Relaxed point defects in TiSi11N16 (Pm)

Each is one defect in a periodic cell, named by the atoms that it adds and removes. Nearby atoms may have rearranged, and its site needn't be the most stable one. Unless it was free, the lattice is the bulk crystal's, which may come from another functional.

N in place of one Si atom (N49Si32Ti3, charge -6, atomic moments summing to 0.7 μB), loosely relaxed in r2SCAN:
84
Lattice="-3.8467 5.8737 6.5985 3.8535 -5.8737 6.6025 7.7003 5.8737 0.004" pbc="T T T"
Si 2.584 1.475 1.179
Si 5.498 4.387 1.465
N 6.365 2.931 1.888
N 6.338 5.862 1.979
N 1.027 -1.483 2.112
N 1.116 1.46 2.144
N 3.964 1.465 2.052
N 3.884 4.441 2.058
Si 0.288 0.026 2.622
Si 7.919 2.928 2.657
Si 0.835 2.968 3.028
Si 3.598 4.301 3.752
Si 3.616 -1.574 3.915
Si 3.659 7.338 3.86
N 2.356 3.181 3.972
N 0.169 -0.032 4.33
N 0.216 5.833 4.293
N 2.74 -3.039 4.364
N 7.706 2.965 4.368
N 2.963 5.849 4.386
N 5.18 -1.575 4.526
N 0.05 2.882 4.541
N 5.174 4.152 4.459
N 2.953 -0.193 4.557
N 5.22 7.396 4.573
Si 6.035 2.716 5.031
Si -1.548 2.878 5.048
Ti 6.071 5.747 4.952
Ti 5.022 0.449 5.118
Si 1.533 -0.057 5.418
Si 9.081 -0.02 5.375
Si 9.064 2.896 5.436
Si 1.54 5.831 5.392
Si 1.719 2.921 5.547
N 4.175 1.89 5.832
N 3.498 2.854 6.262
N 1.571 7.323 6.287
N 1.41 -1.524 6.406
N 1.395 1.371 6.417
N 9.158 1.423 6.38
N 1.427 4.449 6.428
N 6.316 -2.94 6.747
N 6.226 0.039 6.791
N -1.443 2.904 6.8
N 6.428 2.958 6.794
N -1.411 5.854 6.839
N 6.268 5.842 6.856
Si 6.326 -1.422 7.618
Si 6.318 1.464 7.693
Si -1.385 4.379 7.736
Si 6.296 7.32 7.75
Si 6.33 4.369 7.759
Si 1.653 -1.564 8.134
Si 1.594 1.428 8.127
Si 9.36 1.503 8.121
Si 1.629 7.328 8.064
Si 1.593 4.421 8.154
N 2.494 5.866 8.544
N 2.465 -2.966 8.598
N 4.903 -1.449 8.639
N 2.452 -0.03 8.628
N 2.384 2.915 8.636
N 4.88 1.493 8.724
N 4.886 4.377 8.737
N 4.867 7.337 8.719
N -0.013 1.429 8.79
N 7.719 1.452 8.759
N -0.024 4.333 8.774
N 7.722 4.415 8.8
Si 4.127 -0.018 9.178
Si 4.04 2.932 9.215
Si 4.071 5.858 9.303
Si -0.218 1.44 10.514
Si 7.504 4.362 10.501
N 6.652 2.915 10.939
N 3.968 5.878 10.935
N 3.859 2.901 10.953
N 6.773 5.828 11.062
N 1.371 -1.625 11.19
N 1.371 1.561 11.165
Ti 2.288 -0.022 11.568
Si 2.24 3.01 11.622
Si 5.259 2.91 11.978
N 5.344 4.373 12.934

Ti in place of one N atom (N47Si33Ti4, charge +1), loosely relaxed in r2SCAN:
84
Lattice="-3.8467 5.8737 6.5985 3.8535 -5.8737 6.6025 7.7003 5.8737 0.004" pbc="T T T"
Si 2.535 1.475 1.235
Si 5.464 4.394 1.51
N 6.332 5.894 1.927
N 6.315 2.94 1.967
N 1.033 -1.563 2.179
N 3.91 1.48 2.23
N 3.863 4.395 2.191
Si 0.323 -0.045 2.653
Si 7.899 2.895 2.687
Si 0.274 2.977 2.72
Si 3.599 -1.49 3.896
Si 3.624 1.501 3.934
Si 3.613 4.382 3.903
Si 3.604 7.364 3.925
N 0.17 0.019 4.347
N 2.736 -2.93 4.382
N 2.879 0.009 4.426
N 2.735 2.938 4.362
N 7.673 2.929 4.414
N -0.009 2.957 4.427
N 0.147 5.894 4.364
N 2.888 5.87 4.45
N 5.164 -1.574 4.584
N 5.175 1.587 4.632
N 5.185 4.298 4.583
N 5.197 7.446 4.559
Ti 6.08 0.001 5.027
Ti 6.094 5.871 5.032
Si -1.612 2.924 5.087
Si 6.082 2.943 5.094
Si 1.479 0.012 5.45
Si 9.156 -0.014 5.44
Si 9.067 2.95 5.442
Si 1.389 2.942 5.463
Si 1.469 5.872 5.45
N 1.458 -1.456 6.392
N 9.135 -1.48 6.387
N 1.467 1.471 6.405
N 9.188 1.469 6.396
N 1.457 4.41 6.404
N 1.436 7.337 6.404
N 6.251 -2.922 6.815
N -1.407 2.915 6.811
N 6.306 2.944 6.818
N 6.297 0.015 6.902
N -1.44 5.861 6.885
N 6.303 5.867 6.906
Ti 4.095 -4.387 7.444
Si 6.301 -1.458 7.791
Si 6.273 1.494 7.776
Si -1.402 4.365 7.776
Si 6.314 4.388 7.787
Si 6.306 7.344 7.787
Si 1.616 -1.47 8.122
Si 1.607 1.477 8.14
Si 1.607 4.405 8.139
Si 1.65 7.342 8.131
Si 9.235 1.469 8.151
N 2.5 -2.963 8.499
N 2.432 0.003 8.649
N 2.437 2.941 8.596
N 2.458 5.867 8.622
N 4.845 1.509 8.748
N 4.877 -1.408 8.779
N 0.005 1.484 8.808
N 7.666 1.485 8.811
N -0.002 4.401 8.787
N 4.876 4.383 8.76
N 7.718 4.381 8.805
N 4.872 7.326 8.763
Si 4.097 5.855 9.245
Si 4.084 0.04 9.257
Si 4.038 2.949 9.277
Si -0.257 1.498 10.507
Si 7.464 4.367 10.514
N 3.821 2.927 11.006
N 6.6 2.93 10.994
N 4.001 5.869 10.953
N 6.741 5.865 11.055
N 1.335 -1.603 11.186
N 1.26 1.593 11.314
Ti 2.226 -0.015 11.604
Si 2.228 2.957 11.677
Si 5.222 2.925 12.041

Ti in place of one N atom (N47Si33Ti4, charge +3), loosely relaxed in r2SCAN:
84
Lattice="-3.8467 5.8737 6.5985 3.8535 -5.8737 6.6025 7.7003 5.8737 0.004" pbc="T T T"
Si 2.366 1.493 1.228
Si 5.48 4.383 1.497
N 6.45 2.869 1.843
N 6.272 5.842 2.029
Ti 4.965 1.469 2.073
N 1.06 -1.457 2.218
N 0.955 1.49 2.214
N 3.876 4.165 2.214
Si 0.205 -0.001 2.684
Si 0.136 2.949 2.715
Si 7.993 2.976 2.768
Si 3.576 4.357 3.943
Si 3.574 7.367 3.911
Si 3.592 -1.466 3.959
Si 3.365 1.499 3.964
N 5.121 1.604 4.225
N 2.701 -2.908 4.369
N 0.095 -0.016 4.386
N 7.651 2.914 4.437
N -0.09 2.95 4.438
N 0.091 5.892 4.37
N 2.846 5.861 4.435
N 2.826 -0.01 4.539
N 2.664 2.961 4.454
N 5.172 -1.551 4.629
N 5.144 4.286 4.604
N 5.134 7.468 4.617
Si 6.035 2.93 5.046
Ti 6.03 5.884 5.042
Ti 6.008 0.04 5.069
Si -1.679 2.96 5.112
Si 1.407 5.855 5.419
Si 1.375 -0.012 5.514
Si 9.135 0.009 5.473
Si 1.273 2.94 5.493
Si 9.058 2.941 5.493
N 1.392 -1.479 6.435
N 9.124 -1.474 6.395
N 1.373 1.471 6.434
N 9.131 1.465 6.417
N 1.393 4.423 6.404
N 1.459 7.345 6.465
N 6.247 -2.949 6.844
N 6.214 2.882 6.782
N 6.267 -0.03 6.929
N -1.405 2.966 6.854
N -1.424 5.905 6.934
N 6.262 5.87 6.919
Si 3.159 7.365 7.231
Si 6.268 -1.518 7.808
Si 6.274 1.46 7.801
Si -1.373 4.436 7.803
Si 6.286 4.361 7.766
Si 6.351 7.36 7.777
Si 1.656 4.421 8.096
Si 1.575 -1.478 8.166
Si 1.595 1.481 8.162
Si 9.29 1.464 8.154
N 2.606 5.949 8.446
N 2.415 -2.943 8.599
N 2.412 0 8.641
N 2.444 2.96 8.58
N 4.849 -1.489 8.801
N 7.678 1.436 8.808
N -0.007 1.537 8.831
N 4.839 1.468 8.773
N 4.883 4.358 8.799
N 7.665 4.367 8.806
N 0.067 4.622 8.838
N 4.861 7.352 8.757
Si 4.055 -0.004 9.261
Si 4.033 2.915 9.296
Si 4.17 5.824 9.33
Si -0.275 1.509 10.535
Si 7.409 4.381 10.514
N 3.786 2.919 11.027
N 6.554 2.926 10.988
N 3.925 5.859 11.003
N 6.659 5.887 11.01
N 1.258 -1.561 11.242
N 1.275 1.594 11.24
Ti 2.175 0.012 11.651
Si 2.199 2.934 11.713
Si 5.179 2.951 12.026

Ti in place of one N atom (N47Si33Ti4, charge +5), loosely relaxed in r2SCAN:
84
Lattice="-3.8467 5.8737 6.5985 3.8535 -5.8737 6.6025 7.7003 5.8737 0.004" pbc="T T T"
Si 5.474 4.372 1.514
N 6.397 5.911 1.842
N 6.377 2.948 1.952
N 1.045 -1.473 2.192
N 3.93 1.482 2.218
N 3.879 4.387 2.209
Si 0.234 -0.036 2.697
Si 7.941 2.938 2.722
Si 0.192 2.969 2.747
Si 3.588 -1.442 3.88
Si 3.602 1.51 3.922
Si 3.612 4.38 3.932
Si 3.6 7.348 3.952
N 2.717 2.94 4.343
N 2.757 -2.905 4.446
N 0.145 0.046 4.367
N 2.855 0.028 4.412
N -0.011 2.914 4.438
N 7.675 2.95 4.442
N 0.145 5.84 4.364
N 2.874 5.878 4.508
N 5.208 7.42 4.542
N 5.16 -1.544 4.553
N 5.181 1.593 4.583
N 5.189 4.306 4.587
Ti 6.074 0.024 5.031
Si -1.616 2.889 5.107
Si 6.07 2.945 5.108
Ti 6.068 5.861 5.094
Si 1.478 0.028 5.462
Si 9.128 -0.027 5.466
Si 1.403 2.926 5.476
Si 9.049 2.998 5.463
Si 1.444 5.818 5.462
N 9.078 -1.486 6.405
N 1.446 -1.43 6.425
N 1.476 1.468 6.425
N 9.333 1.484 6.424
N 1.426 4.392 6.419
N 1.119 7.323 6.496
Ti 3.983 -4.423 6.706
N 6.167 -2.997 6.823
N -1.427 2.942 6.82
N 6.323 2.927 6.831
N -1.615 5.961 6.843
N 6.302 -0.014 6.906
N 6.304 5.868 6.95
Si -0.636 7.323 7.309
Si 6.314 -1.478 7.81
Si 6.277 1.472 7.781
Si -1.422 4.414 7.756
Si 6.318 4.374 7.81
Si 6.313 7.363 7.792
Si 1.618 1.487 8.149
Si 1.614 4.4 8.15
Si 1.596 -1.443 8.15
Si 9.238 1.471 8.206
Si 1.723 7.34 8.262
N 2.538 -2.979 8.462
N 2.436 2.94 8.621
N 2.514 5.858 8.604
N 4.875 -1.494 8.767
N 2.409 0.008 8.757
N 0.014 1.497 8.814
N 4.857 1.477 8.767
N 7.67 1.467 8.833
N 4.905 4.372 8.814
N -0.016 4.451 8.763
N 4.931 7.361 8.837
N 7.71 4.359 8.861
Si 4.108 0 9.249
Si 4.043 2.934 9.27
Si 4.139 5.865 9.265
Si -0.317 1.522 10.464
Si 7.459 4.327 10.569
N 3.783 2.898 11.009
N 4.009 5.887 10.974
N 6.589 2.897 11.082
N 1.352 -1.631 11.188
N 6.815 5.881 11.209
Ti 2.209 -0.032 11.429
N 1.153 1.619 11.43
Si 2.195 2.996 11.635
Si 5.167 2.947 12.042

Ti in place of one N atom (N47Si33Ti4, charge +7), loosely relaxed in r2SCAN:
84
Lattice="-3.8467 5.8737 6.5985 3.8535 -5.8737 6.6025 7.7003 5.8737 0.004" pbc="T T T"
Si 5.459 4.345 1.532
N 0.835 1.462 1.915
N 6.449 2.965 1.912
N 6.233 5.819 2.05
N 1.069 -1.423 2.15
N 3.865 4.063 2.234
Si 0.172 -0.013 2.638
Si 0.127 2.927 2.667
Si 7.979 3.033 2.769
Si 3.61 -1.424 3.947
Si 3.629 7.346 3.929
Si 3.665 4.305 3.961
N 0.157 0.032 4.334
N 0.218 5.81 4.33
N 2.699 -2.856 4.351
N -0.032 2.902 4.396
N 7.72 2.931 4.445
N 2.939 5.821 4.448
N 5.213 -1.584 4.534
N 2.733 2.94 4.535
N 2.88 -0.002 4.604
N 5.197 1.576 4.634
N 5.226 4.268 4.61
Si 3.556 1.51 4.749
N 5.155 7.459 4.685
Ti 6.078 5.874 5.041
Ti 6.119 -0.022 5.094
Si -1.616 2.933 5.104
Si 6.138 2.946 5.127
Si 1.53 5.779 5.398
Si 1.369 -0.035 5.515
Si 9.16 -0.002 5.518
Si 1.279 2.931 5.501
Si 9.084 2.957 5.525
N 9.094 -1.503 6.413
N 9.2 1.472 6.435
N 1.39 4.406 6.427
N 1.425 -1.46 6.481
N 1.475 1.451 6.454
N 1.511 7.292 6.48
N 6.368 -3.056 6.822
N 6.343 2.904 6.837
N -1.328 2.968 6.84
N -1.317 5.991 6.845
Si 5.242 -4.397 6.893
N 6.36 -0.09 6.947
N 6.346 5.87 6.926
Si -1.394 4.435 7.745
Si 6.329 -1.578 7.822
Si 6.342 1.442 7.785
Si 6.339 4.365 7.793
Si 2.833 7.352 7.761
Si 6.335 7.356 7.769
Ti -0.024 6.978 7.854
Si 1.667 4.415 8.126
Si 1.556 -1.499 8.21
Si 9.29 1.448 8.176
Si 1.575 1.49 8.195
N 2.578 5.848 8.527
N 2.389 -2.944 8.64
N 2.415 2.943 8.641
N 4.679 7.346 8.566
N 4.853 -1.547 8.712
N 4.854 1.444 8.686
N 7.699 1.416 8.835
N 4.905 4.331 8.786
N 0.022 4.8 8.778
N 2.382 0.013 8.867
N -0.02 1.567 8.903
N 7.681 4.388 8.872
Si 4.167 -0.038 9.193
Si 4.067 2.885 9.24
Si 4.164 5.764 9.332
Si -0.343 1.53 10.61
Si 7.42 4.371 10.561
N 3.834 2.814 10.988
N 6.607 2.903 11.034
N 4.007 5.867 10.999
Ti 2.245 0.009 11.092
N 6.689 5.876 11.059
N 1.325 -1.551 11.272
Si 2.281 2.985 11.643
N 1.13 1.605 11.684
Si 5.227 2.954 12.023

Ti in place of one N atom (N47Si33Ti4, charge -1), loosely relaxed in r2SCAN:
84
Lattice="-3.8467 5.8737 6.5985 3.8535 -5.8737 6.6025 7.7003 5.8737 0.004" pbc="T T T"
Si 2.517 1.476 1.25
Si 5.443 4.379 1.527
N 6.313 2.927 1.976
N 6.255 5.851 1.993
N 1.032 -1.56 2.196
N 3.923 1.468 2.23
N 3.84 4.369 2.198
Si 0.303 0.036 2.614
Si 0.257 2.899 2.681
Si 7.902 2.911 2.695
Si 3.607 -1.491 3.9
Si 3.634 1.495 3.932
Si 3.615 4.374 3.907
Si 3.61 7.367 3.926
N 0.179 -0.017 4.343
N 2.738 -2.933 4.382
N 2.892 0.006 4.44
N 2.744 2.93 4.378
N 7.674 2.911 4.427
N -0.014 2.974 4.43
N 0.162 5.91 4.352
N 2.897 5.869 4.455
N 5.169 -1.574 4.581
N 5.177 1.582 4.639
N 5.183 4.288 4.591
N 5.19 7.458 4.569
Ti 6.092 -0.005 5.042
Ti 6.108 5.878 4.997
Si -1.612 2.94 5.08
Si 6.079 2.94 5.098
Si 1.474 0.005 5.439
Si 9.17 -0.013 5.449
Si 1.377 2.943 5.45
Si 1.467 5.872 5.441
Si 9.074 2.944 5.452
N 1.454 -1.456 6.393
N 9.144 -1.484 6.392
N 1.46 1.47 6.399
N 9.206 1.464 6.41
N 1.465 4.41 6.401
N 1.459 7.337 6.398
N 6.302 -2.912 6.795
N -1.411 2.918 6.812
N 6.307 2.945 6.823
N 6.3 0.015 6.918
N -1.384 5.847 6.884
N 6.289 5.871 6.893
Ti 4.097 -4.369 7.413
Si 6.276 -1.472 7.795
Si 6.282 1.49 7.785
Si -1.42 4.373 7.786
Si 6.309 4.399 7.777
Si 6.296 7.345 7.774
Si 1.606 -1.46 8.129
Si 1.602 1.479 8.134
Si 1.602 4.405 8.136
Si 1.651 7.337 8.13
Si 9.269 1.467 8.189
N 2.435 -2.928 8.54
N 2.432 0.017 8.633
N 2.438 2.943 8.583
N 2.465 5.861 8.617
N 4.839 1.514 8.736
N 4.868 4.384 8.749
N 4.867 -1.409 8.783
N -0.003 1.487 8.794
N 7.667 1.489 8.816
N -0.001 4.39 8.79
N 7.7 4.402 8.803
N 4.868 7.329 8.762
Si 4.085 0.03 9.252
Si 4.037 2.947 9.27
Si 4.101 5.858 9.251
Si -0.244 1.5 10.499
Si 7.471 4.373 10.515
N 3.825 2.934 10.996
N 6.594 2.934 10.986
N 4.016 5.863 10.956
N 6.739 5.871 11.04
N 1.325 -1.593 11.196
N 1.28 1.601 11.259
Ti 2.244 -0.004 11.63
Si 2.229 2.954 11.678
Si 5.22 2.928 12.039

Ti in place of one N atom (N47Si33Ti4, charge -3), loosely relaxed in r2SCAN:
84
Lattice="-3.8467 5.8737 6.5985 3.8535 -5.8737 6.6025 7.7003 5.8737 0.004" pbc="T T T"
Si 2.876 1.266 0.941
Si 5.479 4.396 1.57
N 6.399 2.963 2.007
N 6.257 5.849 2.106
N 4.046 1.508 2.2
N 3.863 4.387 2.221
N 1.161 -1.582 2.466
Si 0.376 0.016 2.588
Si 0.308 2.879 2.65
Si 7.962 2.919 2.786
Si 3.574 -1.496 3.827
Si 3.657 1.495 3.875
Si 3.63 4.384 3.928
Si 3.635 7.375 3.947
N 2.763 -2.946 4.421
N 0.195 0.039 4.355
N 2.913 0.019 4.425
N 0.03 2.934 4.411
N 2.776 2.923 4.365
N 0.125 5.911 4.441
N 5.164 -1.568 4.533
N 7.682 2.887 4.506
N 2.905 5.879 4.465
N 5.193 4.272 4.623
N 5.218 7.45 4.578
N 5.189 1.563 4.655
Ti 6.133 5.874 4.99
Ti 6.082 -0.031 5.089
Si 6.08 2.921 5.141
Si -1.584 2.966 5.05
Si 1.501 0.015 5.441
Si 1.404 2.943 5.44
Ti -1.672 5.869 5.436
Si 9.205 -0.015 5.47
Si 9.109 2.941 5.493
Si 1.451 5.877 5.461
N 9.173 -1.473 6.429
N 1.483 -1.446 6.414
N 1.489 1.479 6.406
N 9.221 1.451 6.443
N 1.54 4.397 6.402
N 1.584 7.367 6.415
N 6.286 -2.813 6.828
N -1.46 2.916 6.798
N -2.92 5.384 6.803
N 6.278 2.951 6.865
N 6.281 5.885 6.905
N 6.295 0.049 6.964
Ti 4.501 -4.444 7.278
Si -1.616 4.502 7.665
Si 6.277 -1.445 7.846
Si 6.282 1.51 7.843
Si 6.308 4.419 7.799
Si 6.304 7.379 7.783
Si 1.622 1.483 8.143
Si 1.581 4.413 8.141
Si 1.774 7.36 8.145
Si 1.628 -1.451 8.172
Si 9.316 1.464 8.208
N 2.475 -2.928 8.542
N 2.465 0.031 8.602
N 2.446 2.952 8.611
N 2.517 5.853 8.619
N -0.039 4.421 8.728
N 4.862 -1.388 8.826
N 0.017 1.502 8.81
N 4.85 1.513 8.812
N 7.7 1.507 8.832
N 4.884 4.382 8.793
N 7.705 4.42 8.794
N 4.895 7.327 8.821
Si 4.041 2.95 9.316
Si 4.127 5.853 9.296
Si 4.058 0.031 9.359
Si -0.207 1.492 10.532
Si 7.555 4.39 10.526
N 1.457 -1.594 11.008
N 3.841 2.951 11.042
N 6.64 2.958 11.002
N 4.016 5.861 11.004
N 6.735 5.865 11.014
N 1.264 1.613 11.373
Si 2.227 2.963 11.725
Si 5.268 2.948 12.056

Ti in place of one N atom (N47Si33Ti4, charge +2, atomic moments summing to 0.8 μB), loosely relaxed in r2SCAN:
84
Lattice="-3.8467 5.8737 6.5985 3.8535 -5.8737 6.6025 7.7003 5.8737 0.004" pbc="T T T"
Si 2.389 1.486 1.248
Si 5.494 4.371 1.488
N 6.452 2.888 1.829
N 6.275 5.841 2.014
Ti 4.949 1.478 2.087
N 1.057 -1.463 2.227
N 0.95 1.486 2.208
N 3.88 4.168 2.211
Si 0.203 -0.006 2.682
Si 0.139 2.944 2.711
Si 7.975 2.959 2.762
Si 3.578 4.358 3.939
Si 3.581 7.364 3.908
Si 3.592 -1.471 3.961
Si 3.391 1.491 3.979
N 5.13 1.615 4.292
N 2.715 -2.909 4.396
N 0.093 -0.013 4.386
N 7.647 2.925 4.442
N -0.083 2.951 4.436
N 2.835 5.86 4.414
N 2.672 2.959 4.456
N 5.171 -1.554 4.63
N 2.829 -0.016 4.55
N 5.141 4.297 4.615
N 5.167 7.465 4.555
Ti 6.019 0.037 5.064
Si -1.674 2.949 5.111
Si 6.037 2.94 5.061
Ti 6.029 5.891 5.055
Si 1.396 5.865 5.412
Si 1.373 -0.012 5.511
Si 9.135 0.005 5.47
Si 1.28 2.945 5.49
Si 9.053 2.94 5.49
N 1.383 -1.479 6.435
N 9.115 -1.477 6.386
N 1.377 1.473 6.429
N 9.125 1.463 6.416
N 1.389 4.429 6.401
N 1.431 7.35 6.425
N 6.254 -2.955 6.844
N 6.218 2.896 6.796
N 6.266 -0.028 6.93
N -1.411 2.955 6.856
N -1.429 5.897 6.939
N 6.269 5.878 6.932
Si 3.168 7.384 7.107
Si 6.274 -1.519 7.805
Si 6.272 1.464 7.799
Si -1.383 4.424 7.808
Si 6.282 4.372 7.779
Si 6.327 7.36 7.807
Si 1.649 4.434 8.101
Si 1.573 -1.478 8.163
Si 1.591 1.484 8.157
Si 9.289 1.461 8.152
N 2.569 5.938 8.478
N 2.417 -2.941 8.591
N 2.413 0 8.628
N 2.44 2.961 8.567
N 4.848 -1.492 8.793
N 7.676 1.439 8.802
N -0.001 1.534 8.834
N 4.833 1.472 8.765
N 4.875 4.371 8.799
N 7.667 4.372 8.815
N 0.051 4.592 8.838
N 4.923 7.352 8.869
Si 4.052 -0.006 9.252
Si 4.025 2.925 9.284
Si 4.148 5.846 9.321
Si -0.275 1.508 10.537
Si 7.415 4.379 10.524
N 3.935 0.007 10.959
N 3.78 2.923 11.011
N 6.555 2.925 10.983
N 3.929 5.851 11.005
N 6.678 5.882 11.034
N 1.265 -1.569 11.245
N 1.28 1.591 11.235
Ti 2.175 0.009 11.659
Si 2.199 2.932 11.712
Si 5.167 2.944 12.017

Ti in place of one N atom (N47Si33Ti4, charge +4, atomic moments summing to 0.9 μB), relaxed in r2SCAN:
84
Lattice="-3.8467 5.8737 6.5985 3.8535 -5.8737 6.6025 7.7003 5.8737 0.004" pbc="T T T"
Si 5.475 4.389 1.516
N 6.383 5.917 1.879
N 6.38 2.96 1.954
N 1.036 -1.458 2.18
N 3.951 1.488 2.22
N 3.877 4.386 2.21
Si 0.248 -0.007 2.7
Si 0.191 2.935 2.736
Si 7.952 2.944 2.721
Si 3.573 -1.455 3.869
Si 3.605 1.509 3.92
Si 3.616 4.378 3.932
Si 3.599 7.35 3.941
N 2.72 2.939 4.347
N 2.708 -2.897 4.353
N 0.147 0.043 4.374
N 2.852 0.03 4.4
N -0.018 2.917 4.434
N 7.679 2.954 4.439
N 0.142 5.848 4.359
N 2.875 5.877 4.499
N 5.139 -1.552 4.566
N 5.179 1.592 4.595
N 5.187 4.304 4.599
N 5.193 7.43 4.567
Ti 6.065 0.013 5.042
Si -1.622 2.901 5.112
Si 6.079 2.943 5.108
Ti 6.072 5.867 5.094
Si 1.444 5.819 5.448
Si 1.481 0.024 5.462
Si 9.138 -0.011 5.458
Si 1.393 2.924 5.469
Si 9.073 2.985 5.453
N 9.091 -1.48 6.403
N 1.472 -1.437 6.418
N 1.479 1.468 6.423
N 9.315 1.487 6.415
N 1.433 4.395 6.41
N 1.127 7.326 6.491
N 6.198 -3.002 6.822
N 6.309 2.926 6.833
N -1.423 2.951 6.827
N -1.574 5.968 6.848
Ti 4.146 -4.511 6.932
N 6.29 -0.022 6.92
N 6.303 5.871 6.951
Si -0.599 7.33 7.306
Si 6.31 -1.492 7.816
Si 6.275 1.472 7.785
Si -1.414 4.424 7.763
Si 6.314 4.374 7.808
Si 6.313 7.367 7.8
Si 1.598 -1.455 8.147
Si 1.617 4.404 8.142
Si 1.611 1.484 8.151
Si 9.244 1.481 8.183
Si 1.738 7.349 8.261
N 2.505 -2.965 8.514
N 2.435 2.942 8.612
N 2.517 5.861 8.599
N 2.408 0.003 8.747
N 4.864 -1.504 8.767
N 0.015 1.498 8.818
N 4.849 1.477 8.766
N 7.674 1.466 8.824
N 4.898 4.371 8.809
N 7.711 4.356 8.842
N -0.005 4.46 8.758
N 4.91 7.357 8.814
Si 4.103 -0.004 9.245
Si 4.037 2.934 9.273
Si 4.137 5.863 9.271
Si -0.321 1.518 10.483
Si 7.437 4.341 10.544
N 3.775 2.904 11.012
N 3.993 5.885 10.979
N 6.582 2.896 11.061
N 6.758 5.863 11.12
N 1.323 -1.623 11.203
Ti 2.195 -0.024 11.435
N 1.153 1.605 11.42
Si 2.175 2.981 11.637
Si 5.168 2.957 12.033

Ti in place of one N atom (N47Si33Ti4, charge +6, atomic moments summing to 0.9 μB), loosely relaxed in r2SCAN:
84
Lattice="-3.8467 5.8737 6.5985 3.8535 -5.8737 6.6025 7.7003 5.8737 0.004" pbc="T T T"
Ti 3.748 1.346 1.286
Si 5.465 4.341 1.53
N 0.825 1.471 1.918
N 6.44 2.962 1.932
N 6.231 5.821 2.053
N 1.066 -1.425 2.158
N 3.855 4.016 2.211
Si 0.176 -0.015 2.645
Si 0.122 2.933 2.678
Si 7.98 3.028 2.77
Si 3.607 -1.433 3.923
Si 3.659 4.292 3.949
Si 3.632 7.337 3.922
N 2.701 -2.87 4.344
N 0.155 0.034 4.342
N 0.237 5.825 4.342
N -0.027 2.902 4.406
N 2.943 5.81 4.437
N 5.21 -1.574 4.527
N 2.732 2.922 4.517
N 7.724 2.93 4.452
N 2.88 -0.015 4.605
N 5.205 1.57 4.629
N 5.225 4.259 4.59
Si 3.565 1.493 4.7
N 5.161 7.447 4.675
Ti 6.075 5.865 5.039
Ti 6.128 -0.026 5.078
Si -1.615 2.921 5.106
Si 6.137 2.942 5.121
Si 1.542 5.787 5.422
Si 1.375 -0.032 5.52
Si 9.173 -0.009 5.511
Si 1.291 2.927 5.511
Si 9.094 2.954 5.522
N 9.114 -1.506 6.41
N 9.216 1.466 6.432
N 1.413 4.396 6.43
N 1.431 -1.464 6.48
N 1.466 1.449 6.463
N 1.58 7.307 6.466
N 6.318 -3.019 6.801
N 6.336 2.902 6.832
N -1.342 2.976 6.84
N -1.374 5.992 6.816
Si 5.216 -4.393 6.883
N 6.355 -0.081 6.939
N 6.338 5.867 6.92
Si -1.391 4.468 7.74
Si 6.299 -1.56 7.815
Si 6.329 1.442 7.787
Si 6.34 4.362 7.792
Si 2.812 7.336 7.784
Si 6.336 7.362 7.761
Si 1.647 4.428 8.139
Si 1.566 -1.488 8.214
Si 9.286 1.449 8.173
Si 1.582 1.485 8.206
N 2.597 5.829 8.549
N 2.388 -2.946 8.642
N 4.693 7.348 8.573
N 4.84 -1.535 8.725
N 4.847 1.444 8.693
N 2.411 2.945 8.656
N 7.695 1.409 8.827
N 4.921 4.324 8.793
N 0.014 4.753 8.781
N 2.38 0.012 8.857
N -0.023 1.557 8.892
N 7.686 4.388 8.858
Si 4.139 -0.027 9.216
Si 4.063 2.888 9.245
Si 4.171 5.761 9.323
Si 7.433 4.363 10.545
Si -0.334 1.518 10.593
N 3.841 2.826 10.996
N 6.618 2.899 11.017
N 4.022 5.866 10.995
N 6.705 5.865 11.06
N 1.327 -1.577 11.252
Ti 2.282 -0.027 11.281
N 1.133 1.608 11.648
Si 2.274 2.987 11.625
Si 5.249 2.94 12.021

Ti in place of one N atom (N47Si33Ti4, charge -2, atomic moments summing to 0.8 μB), loosely relaxed in r2SCAN:
84
Lattice="-3.8467 5.8737 6.5985 3.8535 -5.8737 6.6025 7.7003 5.8737 0.004" pbc="T T T"
Ti 0.675 1.403 0.704
Si 2.93 1.419 0.891
Si 5.482 4.392 1.566
N 6.39 2.955 2.013
N 6.28 5.848 2.075
N 4.05 1.525 2.198
N 3.864 4.393 2.213
N 1.111 -1.626 2.504
Si 0.365 -0.004 2.632
Si 0.311 2.89 2.649
Si 7.924 2.874 2.82
Si 3.548 -1.478 3.827
Si 3.64 1.505 3.871
Si 3.628 4.385 3.92
Si 3.637 7.378 3.94
N 2.749 -2.934 4.415
N 0.171 0.025 4.379
N 2.884 0.029 4.41
N 0.024 2.936 4.408
N 2.765 2.932 4.359
N 0.157 5.913 4.42
N 5.148 -1.554 4.495
N 7.663 2.859 4.53
N 2.916 5.88 4.46
N 5.188 4.268 4.62
N 5.217 7.451 4.578
N 5.169 1.565 4.658
Si -1.587 2.96 5.049
Ti 6.108 5.868 5.014
Ti 6.074 -0.019 5.076
Si 6.064 2.917 5.155
Si 1.398 2.943 5.437
Si 1.488 0.017 5.453
Si 9.194 -0.015 5.475
Si 9.098 2.94 5.501
Si 1.474 5.89 5.456
N 9.178 -1.477 6.427
N 1.482 -1.447 6.418
N 1.483 1.483 6.41
N 9.21 1.451 6.44
N 1.508 4.406 6.394
N 1.616 7.375 6.409
N 6.282 -2.772 6.801
N -1.451 2.876 6.809
N 6.291 0.06 6.949
N 6.272 2.952 6.871
N -2.589 5.385 6.861
N 6.274 5.866 6.917
Si 6.282 -1.418 7.84
Si 6.283 1.514 7.839
Si -1.636 4.334 7.774
Si 6.308 4.405 7.812
Si 6.298 7.339 7.8
Si 1.614 1.482 8.145
Si 1.57 4.418 8.129
Si 1.779 7.356 8.14
Si 1.631 -1.459 8.171
Si 9.316 1.46 8.199
N 2.482 -2.938 8.541
N 2.458 0.03 8.613
N 2.424 2.957 8.614
N 2.501 5.845 8.624
N -0.083 4.462 8.696
N 4.866 -1.388 8.815
N 0.009 1.503 8.822
N 4.845 1.514 8.799
N 7.701 1.502 8.828
N 4.879 4.374 8.793
N 7.711 4.419 8.801
N 4.884 7.307 8.829
Si 4.065 0.033 9.334
Si 4.032 2.947 9.307
Si 4.115 5.834 9.297
Si -0.226 1.501 10.54
Si 7.557 4.392 10.53
N 1.459 -1.583 11.03
N 3.839 2.948 11.035
N 6.643 2.962 10.991
N 4.01 5.848 11.004
N 6.753 5.866 11.051
N 1.253 1.634 11.371
Si 2.224 2.997 11.692
Ti 2.233 0.055 11.916
Si 5.276 2.951 12.047
